Relaxed surfaces of KNb3Mo2O14 (R-3m)

Miller indices refer to the conventional cell with roughly a = 5.6 Å, c = 35.5 Å. A slab's termination, or an adsorbate's site, needn't be the most stable one. Unless it was free, the lattice is the bulk crystal's, which may come from another functional.

A (0001) slab with OH added as an adsorbate (1 H, 2 K, 4 Mo, 6 Nb and 29 O atoms, net moment 1 μB), relaxed in r2SCAN with the first 29 atoms held:
42
Lattice="5.6384 0 0 0 9.766 0 0 0 27.2049" pbc="T T F"
K 0 0.179 6.653
O 0 2.928 6.704
O 2.819 8.184 6.65
Mo 0 3.287 8.39
Mo 2.819 8.206 8.373
O 1.453 4.204 8.833
O 4.185 4.204 8.833
O 1.353 9.114 8.839
O 4.285 9.114 8.839
O 2.819 6.585 9.073
O 0 1.685 9.174
Nb 2.819 4.835 10.346
Nb 0 9.723 10.409
O 2.819 3.087 11.025
O 0 7.968 11.03
O 1.403 5.557 11.32
O 4.236 5.557 11.32
O 1.427 0.649 11.356
O 4.212 0.649 11.356
Nb 2.819 1.628 12.352
Nb 0 6.511 12.352
O 1.427 2.606 13.349
O 4.212 2.606 13.349
O 1.403 7.464 13.385
O 4.236 7.464 13.385
O 2.819 0.168 13.68
O 0 5.053 13.674
Nb 0 3.299 14.296
Nb 2.819 8.186 14.359
O 0.038 1.581 15.551
O 2.838 6.392 15.582
O 1.259 4.027 15.841
O 4.319 3.985 15.892
O 1.454 8.797 15.86
O 4.175 8.843 15.872
H 3.109 2.002 16.341
Mo 0.013 9.726 16.319
Mo 2.749 4.825 16.392
O 3.207 2.572 17.12
O 0.046 0.266 18.005
K 0.131 3.009 18.106
O 2.638 5.099 18.073

A (0001) slab with OH added as an adsorbate (1 H, 2 K, 4 Mo, 6 Nb and 29 O atoms, net moment 1 μB), relaxed in r2SCAN with the first 29 atoms held:
42
Lattice="5.6384 0 0 0 9.766 0 0 0 27.2049" pbc="T T F"
K 0 0.179 6.653
O 0 2.928 6.704
O 2.819 8.184 6.65
Mo 0 3.287 8.39
Mo 2.819 8.206 8.373
O 1.453 4.204 8.833
O 4.185 4.204 8.833
O 1.353 9.114 8.839
O 4.285 9.114 8.839
O 2.819 6.585 9.073
O 0 1.685 9.174
Nb 2.819 4.835 10.346
Nb 0 9.723 10.409
O 2.819 3.087 11.025
O 0 7.968 11.03
O 1.403 5.557 11.32
O 4.236 5.557 11.32
O 1.427 0.649 11.356
O 4.212 0.649 11.356
Nb 2.819 1.628 12.352
Nb 0 6.511 12.352
O 1.427 2.606 13.349
O 4.212 2.606 13.349
O 1.403 7.464 13.385
O 4.236 7.464 13.385
O 2.819 0.168 13.68
O 0 5.053 13.674
Nb 0 3.299 14.296
Nb 2.819 8.186 14.359
O 0.001 1.589 15.523
O 3.008 6.491 15.645
O 4.144 3.923 15.758
O 1.347 3.83 15.897
O 1.419 8.776 15.86
O 4.164 8.884 15.874
H 0.352 6.056 16.141
Mo 0 9.757 16.317
Mo 2.796 4.904 16.399
O 0.742 5.632 16.924
O 0.001 0.35 17.998
K 5.428 3.207 18.072
O 3.098 4.833 18.086

A (0001) slab with OH added as an adsorbate (1 H, 2 K, 4 Mo, 6 Nb and 29 O atoms, net moment 1 μB), relaxed in HSE06+D4 with the first 29 atoms held:
42
Lattice="5.6384 0 0 0 9.766 0 0 0 27.2049" pbc="T T F"
K 0 0.179 6.653
O 0 2.928 6.704
O 2.819 8.184 6.65
Mo 0 3.287 8.39
Mo 2.819 8.206 8.373
O 1.453 4.204 8.833
O 4.185 4.204 8.833
O 1.353 9.114 8.839
O 4.285 9.114 8.839
O 2.819 6.585 9.073
O 0 1.685 9.174
Nb 2.819 4.835 10.346
Nb 0 9.723 10.409
O 2.819 3.087 11.025
O 0 7.968 11.03
O 1.403 5.557 11.32
O 4.236 5.557 11.32
O 1.427 0.649 11.356
O 4.212 0.649 11.356
Nb 2.819 1.628 12.352
Nb 0 6.511 12.352
O 1.427 2.606 13.349
O 4.212 2.606 13.349
O 1.403 7.464 13.385
O 4.236 7.464 13.385
O 2.819 0.168 13.68
O 0 5.053 13.674
Nb 0 3.299 14.296
Nb 2.819 8.186 14.359
O 5.636 1.587 15.508
O 2.992 6.48 15.622
O 4.138 3.928 15.736
O 1.421 8.796 15.836
O 4.182 8.881 15.845
O 1.335 3.857 15.877
H 0.327 6.046 16.092
Mo 0.003 9.759 16.282
Mo 2.791 4.897 16.355
O 0.722 5.649 16.886
O 0 0.338 17.951
O 3.074 4.83 18.03
K 5.416 3.21 18.055

A (0001) slab (2 K, 4 Mo, 6 Nb and 28 O atoms), relaxed in HSE06+D4 with the first 29 atoms held:
40
Lattice="5.6384 0 0 0 9.766 0 0 0 27.2049" pbc="T T F"
K 0 0.179 6.653
O 0 2.928 6.704
O 2.819 8.184 6.65
Mo 0 3.287 8.39
Mo 2.819 8.206 8.373
O 1.453 4.204 8.833
O 4.185 4.204 8.833
O 1.353 9.114 8.839
O 4.285 9.114 8.839
O 2.819 6.585 9.073
O 0 1.685 9.174
Nb 2.819 4.835 10.346
Nb 0 9.723 10.409
O 2.819 3.087 11.025
O 0 7.968 11.03
O 1.403 5.557 11.32
O 4.236 5.557 11.32
O 1.427 0.649 11.356
O 4.212 0.649 11.356
Nb 2.819 1.628 12.352
Nb 0 6.511 12.352
O 1.427 2.606 13.349
O 4.212 2.606 13.349
O 1.403 7.464 13.385
O 4.236 7.464 13.385
O 2.819 0.168 13.68
O 0 5.053 13.674
Nb 0 3.299 14.296
Nb 2.819 8.186 14.359
O 0 1.569 15.513
O 2.819 6.431 15.609
O 1.361 3.915 15.843
O 4.277 3.915 15.843
O 1.445 8.828 15.846
O 4.194 8.828 15.846
Mo 2.819 4.82 16.296
Mo 0 9.739 16.281
O 0 0.322 17.954
K 0 3.071 18.022
O 2.819 4.85 18.003
